Relaxed structures: Fm-3m Au(111) on Cmce Ga(001)

7 cells of Au(111) on 3 of Ga(001), with [12-3] along [010]; the film is strained by +0.5% and −1.7% in the plane and +0.8% along its normal. The learned potential PET-MAD placed the film on the substrate, for up to three pairs of terminations. DFT then relaxed up to 6 Å on each side of the interface, with the rest of the substrate held and the rest of the film rigid, and the same atoms of each slab alone.

The interface (Au35Ga36), relaxed in r2SCAN+rVV10:
71
Lattice="-6.5138 3.8449 0 -0.1473 -7.6897 0 0 0 38.4" pbc="T T F"
Ga -4.531 -3.145 7.534
Ga -0.139 -3.145 7.534
Ga -2.261 0.7 7.534
Ga -0.238 -5.812 7.559
Ga -2.36 -1.967 7.559
Ga -4.482 1.877 7.559
Ga -5.689 -4.32 9.555
Ga -1.298 -4.32 9.555
Ga -3.42 -0.475 9.555
Ga -1.27 -6.962 10.091
Ga -3.392 -3.117 10.091
Ga -5.514 0.728 10.091
Ga -6.544 -1.323 11.735
Ga -2.152 -1.323 11.735
Ga -4.274 2.522 11.735
Ga -4.511 -2.522 12.453
Ga -0.119 -2.522 12.453
Ga -2.241 1.323 12.453
Ga -1.254 -4.444 13.939
Ga -3.376 -0.6 13.939
Ga -5.498 3.245 13.939
Ga -3.284 -3.257 14.712
Ga -5.426 0.548 14.709
Ga -1.013 0.589 14.715
Ga -4.31 2.488 16.138
Ga -2.166 -1.327 16.221
Ga -0.116 -5.182 16.26
Ga -4.524 -2.432 16.935
Ga -2.433 -6.332 16.969
Ga -0.163 -2.588 16.954
Ga -5.561 -4.426 18.342
Ga -3.386 -0.581 18.56
Ga -1.24 -4.505 18.711
Ga -0.987 0.446 19.022
Ga -3.326 -3.195 19.154
Ga -5.382 0.746 19.158
Au -2.011 -1.493 20.706
Au -5.691 2.788 20.975
Au -0.297 -3.851 21.126
Au -4.842 -2.163 21.245
Au -3.87 0.58 21.324
Au -1.183 -6.507 21.396
Au -3.1 -4.389 21.411
Au -0.506 -2.131 23.435
Au -6.117 -3.304 23.641
Au -5.195 -0.521 23.625
Au -1.467 -4.877 23.697
Au -3.295 -2.664 23.651
Au -2.319 0.008 23.656
Au -4.196 2.195 23.691
Au -2.709 -6.028 26.017
Au -4.55 -3.831 26.017
Au -1.716 -3.282 26.017
Au -6.389 -1.634 26.017
Au -3.556 -1.085 26.017
Au -0.722 -0.535 26.017
Au -5.396 1.113 26.017
Au -1.15 -6.577 28.409
Au -2.99 -4.38 28.409
Au -0.156 -3.83 28.409
Au -4.83 -2.183 28.409
Au -1.996 -1.633 28.409
Au -3.836 0.564 28.409
Au -5.676 2.761 28.409
Au -1.427 -4.925 30.86
Au -6.1 -3.277 30.86
Au -3.267 -2.728 30.86
Au -0.433 -2.179 30.86
Au -5.107 -0.531 30.86
Au -2.273 0.018 30.86
Au -4.113 2.215 30.86

The strained slab of Fm-3m Au(111) alone (Au35), relaxed in r2SCAN+rVV10:
35
Lattice="-6.5138 3.8449 0 -0.1473 -7.6897 0 0 0 23.04" pbc="T T F"
Au -1.233 -6.588 6.74
Au -3.074 -4.392 6.74
Au -0.24 -3.842 6.74
Au -4.914 -2.194 6.74
Au -2.08 -1.646 6.74
Au -3.92 0.552 6.74
Au -5.76 2.749 6.74
Au -1.489 -4.933 9.158
Au -6.162 -3.286 9.158
Au -3.329 -2.736 9.158
Au -0.495 -2.187 9.158
Au -5.169 -0.539 9.158
Au -2.335 0.01 9.158
Au -4.175 2.207 9.158
Au -2.73 -6.035 11.526
Au -4.57 -3.838 11.526
Au -1.736 -3.289 11.526
Au -6.41 -1.641 11.526
Au -3.576 -1.092 11.526
Au -0.743 -0.542 11.526
Au -5.416 1.106 11.526
Au -1.17 -6.584 13.918
Au -3.01 -4.387 13.918
Au -0.177 -3.837 13.918
Au -4.85 -2.19 13.918
Au -2.017 -1.64 13.918
Au -3.857 0.557 13.918
Au -5.697 2.754 13.918
Au -1.447 -4.932 16.37
Au -6.121 -3.284 16.37
Au -3.287 -2.735 16.37
Au -0.453 -2.186 16.37
Au -5.127 -0.538 16.37
Au -2.293 0.011 16.37
Au -4.133 2.208 16.37
